Relaxed structures: amorphous Fe73Co15Ta12

A learned potential made each cell by melting and quenching, and DFT then relaxed it at 0 K.

A cell of the glass, with its volume free (Co14Fe71Ta12), relaxed in r2SCAN:
97
Lattice="10.6913 0 0 0 10.6913 0 0 0 10.6913" pbc="T T T"
Ta 6.848 1.271 0.036
Co 2.634 2.178 0.01
Fe 9.35 2.023 0.065
Fe 0.643 5.849 0.241
Fe 5.815 7.07 0.238
Fe 9.822 8.124 0.349
Fe 4.507 3.493 0.53
Fe 4.494 0.571 0.57
Co 8.414 6.053 0.64
Ta 3.476 6.211 0.626
Fe 8.244 9.964 0.71
Fe 10.492 10.388 1.044
Co 7.845 3.435 1.334
Fe 2.287 10.63 1.269
Co 2.087 4.124 1.363
Ta 1.483 8.188 1.586
Ta 6.125 5.112 1.708
Fe 4.361 8.863 1.747
Fe 0.769 1.91 1.789
Ta 10.172 4.147 1.945
Ta 7.188 7.909 2.246
Fe 8.861 1.256 2.271
Fe 3.23 2.159 2.27
Fe 5.767 2.411 2.351
Fe 9.994 6.872 2.4
Fe 6.554 10.51 2.389
Fe 4.014 4.361 2.824
Fe 1.811 6.005 2.976
Fe 4.381 6.738 3.043
Fe 9.174 9.237 2.982
Co 4.351 0.327 3.055
Fe 8.06 5.547 3.195
Ta 0.456 10.482 3.522
Co 2.761 9.251 3.578
Fe 8.18 3.187 3.67
Fe 1.8 3.722 3.763
Co 5.259 8.943 3.895
Fe 10.475 2.468 4.051
Fe 2.245 1.199 4.311
Fe 6.486 1.316 4.277
Fe 10.248 5.295 4.258
Fe 0.692 7.775 4.408
Fe 8.814 0.708 4.571
Fe 6.264 6.879 4.647
Fe 8.8 7.425 4.572
Fe 4.12 2.411 4.709
Ta 6.02 4.033 4.786
Fe 3.679 5.108 5.064
Ta 7.329 9.442 5.148
Ta 3.362 7.641 5.435
Fe 4.239 10.415 5.403
Fe 8.065 5.226 5.621
Fe 1.439 5.712 5.722
Fe 10.046 9.34 5.697
Fe 1.798 9.79 5.754
Fe 0.305 1.239 6
Fe 8.346 2.642 6.049
Fe 1.949 3.238 6.1
Co 10.361 3.886 6.068
Fe 9.968 6.53 6.508
Ta 6.005 1.264 6.641
Fe 5.44 8.691 6.639
Fe 5.56 6.002 6.807
Fe 3.087 1.042 6.901
Fe 4.177 3.675 6.948
Fe 8.884 0.371 6.984
Fe 7.629 7.411 7.08
Co 1.091 7.826 7.22
Fe 6.521 3.873 7.469
Fe 3.068 5.965 7.541
Co 8.755 4.597 7.747
Co 3.045 9.062 7.776
Fe 0.724 10.532 7.818
Fe 9.548 8.745 7.976
Fe 0.665 4.959 8.15
Fe 10.137 2.371 8.188
Fe 7.165 9.779 8.211
Fe 1.863 2.443 8.35
Fe 7.755 2.009 8.465
Fe 4.955 10.41 8.612
Fe 5.28 7.717 8.731
Ta 4.687 2.348 8.996
Fe 7.192 5.899 9.002
Fe 4.907 5.153 9.135
Fe 9.739 6.619 9.06
Fe 2.801 0.266 9.298
Co 1.989 7.066 9.34
Fe 9.275 10.675 9.375
Fe 2.697 4.416 9.579
Fe 7.801 8.057 9.821
Fe 0.983 9.185 9.781
Co 6.903 3.749 9.942
Fe 0.699 1.004 10.04
Fe 9.278 4.362 9.961
Fe 3.509 8.808 10.23
Co 0.643 3.408 10.266
Fe 5.984 9.422 10.689

A cell of the glass, with its volume free (Co16Fe75Ta12), relaxed in r2SCAN:
103
Lattice="10.8697 0 0 0 10.8697 0 0 0 10.8697" pbc="T T T"
Fe 5.817 2.675 0.001
Fe 8.438 2.551 0.424
Co 10.683 4.146 0.425
Co 7.634 8.924 0.429
Fe 7.269 0.328 0.622
Fe 7.128 4.668 0.771
Fe 2.34 5.236 0.776
Fe 10.729 1.472 0.913
Fe 9.892 8.345 0.887
Co 0.739 10.039 0.924
Fe 1.407 7.656 0.959
Ta 2.706 0.724 1.171
Fe 8.965 6.209 1.213
Fe 3.889 7.374 1.153
Fe 3.779 3.36 1.377
Fe 6.36 7.109 1.378
Fe 5.063 9.53 1.372
Fe 5.224 1.231 1.832
Co 9.307 10.479 2.122
Fe 1.124 2.965 2.245
Fe 0.445 5.734 2.267
Fe 2.691 9.171 2.314
Fe 7.577 1.574 2.536
Fe 6.095 3.486 2.488
Ta 9.235 3.933 2.479
Fe 4.68 5.452 2.565
Co 8.154 8.124 2.689
Fe 0.88 0.43 2.903
Fe 6.87 10.091 2.909
Fe 2.519 6.811 2.989
Fe 7.351 5.738 3.085
Fe 9.807 1.642 3.423
Fe 2.497 4.463 3.398
Ta 0.324 8.718 3.421
Fe 3.104 1.933 3.532
Fe 5.267 7.674 3.558
Ta 4.325 10.482 3.639
Fe 9.675 6.667 3.7
Co 7.572 3.188 4.245
Co 0.171 4.138 4.241
Co 5.855 1.412 4.355
Fe 4.673 3.483 4.423
Co 8.893 9.312 4.489
Co 2.096 10.573 4.614
Fe 3.152 8.274 4.672
Fe 0.982 1.989 4.851
Fe 8.008 0.642 4.997
Fe 6.161 5.19 5
Fe 3.746 5.801 5.002
Ta 1.113 6.28 5.212
Fe 7.606 7.258 5.176
Co 10.417 10.866 5.444
Ta 8.881 5.034 5.463
Ta 6.256 9.459 5.471
Fe 9.485 2.559 5.589
Fe 2.519 3.605 5.681
Fe 1.232 8.911 6.042
Fe 4.113 1.623 6.088
Fe 9.877 7.792 6.099
Fe 5.293 7.178 6.163
Fe 3.776 9.875 6.291
Ta 6.83 2.824 6.558
Fe 0.343 4.185 6.702
Fe 1.84 0.445 6.787
Fe 8.482 9.646 6.783
Fe 3.075 7.443 6.933
Fe 4.671 4.305 6.974
Fe 6.191 0.334 7.345
Fe 7.107 5.506 7.261
Fe 8.779 1.009 7.447
Fe 0.175 1.893 7.374
Fe 2.501 5.259 7.469
Fe 7.111 7.869 7.653
Co 9.041 3.532 7.765
Fe 10.766 10.014 7.769
Fe 9.473 5.993 7.926
Fe 0.721 7.194 7.887
Fe 2.394 2.72 8.018
Fe 4.808 8.924 8.154
Fe 3.651 0.42 8.288
Fe 2.297 9.297 8.263
Co 5.093 2.324 8.379
Fe 5.105 6.293 8.441
Fe 9.345 8.279 8.862
Fe 6.51 4.14 9.104
Fe 0.85 4.631 9.101
Fe 7.347 9.796 9.055
Fe 7.443 1.682 9.26
Fe 1.378 0.529 9.491
Fe 10.195 2.35 9.517
Fe 3.673 4.21 9.487
Ta 2.808 6.939 9.594
Fe 0.616 8.801 9.837
Co 8.896 4.47 9.855
Ta 7.597 6.629 9.878
Ta 5.29 0.019 10.06
Co 3.649 1.907 10.178
Fe 5.402 8.08 10.197
Ta 9.512 10.711 10.179
Fe 10.707 6.446 10.312
Co 3.05 9.345 10.568
Fe 1.675 2.905 10.656
Fe 5.016 5.566 10.838

A cell of the glass, with its volume free (Co14Fe71Ta12), relaxed in r2SCAN:
97
Lattice="10.6931 0 0 0 10.6931 0 0 0 10.6931" pbc="T T T"
Fe 6.019 2.489 0.17
Fe 8.62 3.091 0.439
Fe 0.296 5.177 0.443
Fe 0.377 2.509 0.47
Fe 3.035 8.861 0.599
Fe 4.463 4.269 0.704
Co 7.249 9.57 0.833
Fe 9.452 0.561 0.87
Ta 4.763 0.164 1.049
Fe 2.18 0.889 0.977
Fe 8.432 5.554 1.118
Fe 3.166 6.16 1.168
Co 9.52 8.842 1.19
Fe 5.182 8.143 1.367
Fe 1.148 7.674 1.562
Fe 2.211 3.5 1.651
Fe 5.926 6.016 1.673
Fe 6.713 3.772 2.04
Fe 6.866 1.212 2.055
Fe 0.933 9.929 2.185
Fe 4.461 2.44 2.281
Fe 7.828 7.701 2.392
Fe 10.276 3.994 2.507
Fe 10.001 6.542 2.573
Fe 1.627 5.548 2.8
Fe 8.572 10.499 2.877
Ta 0.222 1.496 3.014
Fe 6.274 9.464 3.03
Fe 3.267 9.556 3.176
Fe 8.484 2.341 3.318
Fe 2.65 1.232 3.449
Ta 4.326 4.752 3.404
Fe 3.645 7.255 3.414
Fe 9.96 8.891 3.602
Fe 4.955 0.63 3.786
Ta 8.025 5.035 3.858
Fe 6.131 6.994 3.894
Fe 1.762 3.455 4.134
Fe 1.122 7.58 4.098
Fe 6.139 2.694 4.176
Co 0.06 5.252 4.58
Fe 1.224 10.199 4.618
Fe 7.259 0.493 4.663
Fe 10.059 3.11 4.962
Fe 9.211 7.046 4.973
Fe 2.464 5.66 5.18
Co 9.587 0.631 5.252
Fe 3.813 2.872 5.315
Fe 6.105 4.724 5.449
Ta 5.386 9.086 5.37
Fe 3.344 0.244 5.564
Co 8.139 9.208 5.637
Fe 4.601 6.491 5.732
Fe 7.861 2.777 5.847
Fe 1.22 1.563 5.889
Fe 10.509 8.907 5.985
Fe 7.073 7.035 6.07
Ta 2.636 8.32 6.072
Fe 5.589 0.955 6.199
Fe 0.498 6.625 6.381
Fe 9.137 4.966 6.729
Ta 1.257 4.014 6.848
Co 5.877 3.059 7.014
Co 3.974 4.586 7.125
Co 9.819 2.354 7.174
Fe 7.858 0.767 7.367
Co 1.813 10.343 7.427
Fe 3.434 2.009 7.538
Co 4.285 10.008 7.508
Fe 10.153 10.578 7.632
Fe 8.928 7.479 7.705
Fe 6.872 9.295 7.719
Fe 2.63 6.355 7.768
Fe 5.019 7.683 7.778
Ta 6.464 5.539 7.955
Fe 0.623 8.22 8.198
Fe 0.237 5.823 8.571
Fe 7.678 3.076 8.683
Ta 5.487 1.119 8.804
Ta 1.248 1.707 8.8
Co 2.964 8.543 8.799
Fe 10.262 3.642 9.091
Co 4.924 3.722 9.081
Co 9.504 1.327 9.376
Fe 8.701 5.391 9.357
Fe 3.19 0.059 9.514
Fe 8.709 9.468 9.483
Ta 2.38 4.363 9.588
Fe 5.283 9.153 9.754
Fe 4.519 6.464 9.887
Fe 1.807 6.991 10.045
Fe 7.41 0.719 10.187
Fe 7.196 7.336 10.208
Ta 0.747 9.741 10.214
Fe 9.939 7.307 10.271
Co 3.564 2.234 10.402
Fe 6.64 4.79 10.41

A cell of the glass, with its volume free (Co16Fe75Ta12), relaxed in r2SCAN:
103
Lattice="10.883 0 0 0 10.883 0 0 0 10.883" pbc="T T T"
Co 3.881 2.074 0.02
Fe 9.923 7.014 0.12
Ta 6.576 2.653 0.205
Fe 0.602 8.963 0.337
Fe 1.782 6.668 0.514
Co 7.531 7.044 0.495
Fe 9.04 9.248 0.589
Fe 1.985 0.004 0.97
Ta 3.625 4.783 0.995
Co 4.318 10.017 1.031
Fe 0.19 5.035 1.081
Fe 6.412 5.036 1.074
Fe 4.718 7.259 1.115
Fe 6.688 9.161 1.058
Fe 8.4 0.745 1.165
Fe 10.803 1.742 1.23
Fe 1.976 2.902 1.172
Co 8.985 3.31 1.672
Fe 5.95 0.585 1.766
Fe 2.631 8.254 2.097
Fe 8.888 5.65 2.181
Co 5.213 3.01 2.251
Fe 0.182 7.603 2.294
Fe 10.294 10.36 2.286
Fe 3.625 1.364 2.355
Fe 8.691 7.982 2.738
Fe 2.064 5.706 2.91
Fe 6.592 6.835 2.856
Co 7.359 2.121 3.005
Fe 0.448 3.63 2.952
Co 1.375 1.088 3.095
Co 4.779 5.195 3.077
Fe 5.651 9.214 3.156
Fe 7.134 4.393 3.341
Fe 9.664 1.692 3.407
Fe 3.3 10.056 3.428
Co 1.085 9.526 3.469
Ta 7.957 10.332 3.529
Fe 2.89 3.367 3.574
Fe 4.221 7.367 3.735
Fe 10.56 6.024 3.893
Fe 5.546 0.755 4.056
Co 9.446 3.891 4.281
Fe 5.248 3.155 4.616
Fe 8.308 6.255 4.698
Fe 10.056 8.527 4.823
Fe 10.616 0.161 4.882
Co 3.2 1.089 4.897
Fe 0.901 2.378 4.964
Ta 1.815 7.484 4.992
Fe 5.857 5.696 5.149
Fe 6.745 8.059 5.06
Fe 7.785 1.395 5.184
Fe 1.22 4.743 5.184
Fe 3.526 5.217 5.155
Ta 4.649 9.681 5.589
Fe 1.69 9.998 5.863
Ta 7.623 3.853 5.98
Fe 3.086 3.053 6.091
Fe 4.216 7.263 6.082
Fe 9.81 2.299 6.297
Fe 7.25 10.101 6.331
Fe 5.491 1.307 6.35
Ta 10.174 5.928 6.556
Fe 8.627 7.981 6.801
Fe 1.193 1.159 7
Fe 5.324 3.582 7.084
Fe 7.148 6.008 7.147
Fe 0.459 8.214 7.081
Ta 9.758 10.375 7.167
Co 2.08 6.065 7.29
Fe 3.374 0.468 7.356
Fe 5.893 7.981 7.504
Ta 0.916 3.619 7.633
Fe 4.483 5.617 7.741
Ta 7.655 1.625 7.919
Ta 3.179 8.655 7.872
Fe 5.528 10.364 8.07
Fe 9.246 3.924 8.251
Fe 3.279 2.695 8.416
Co 10.347 1.562 8.556
Co 5.329 1.791 8.843
Fe 6.98 4.09 8.892
Fe 8.659 6.368 8.888
Fe 1.267 10.158 8.87
Fe 10.093 8.623 9.101
Fe 0.005 5.544 9.244
Fe 1.314 7.452 9.216
Ta 7.573 8.715 9.242
Co 8.522 0.003 9.522
Fe 6.155 6.305 9.636
Fe 3.697 0.011 9.695
Fe 4.751 4.129 9.671
Fe 3.679 6.594 9.719
Fe 1.627 1.613 9.778
Fe 2.216 4.564 9.773
Fe 5.132 8.677 9.893
Fe 8.849 2.334 10.206
Fe 6.275 0.135 10.302
Fe 0.045 3.368 10.274
Co 10.57 0.151 10.486
Fe 2.854 8.769 10.57
Fe 8.646 4.79 10.684
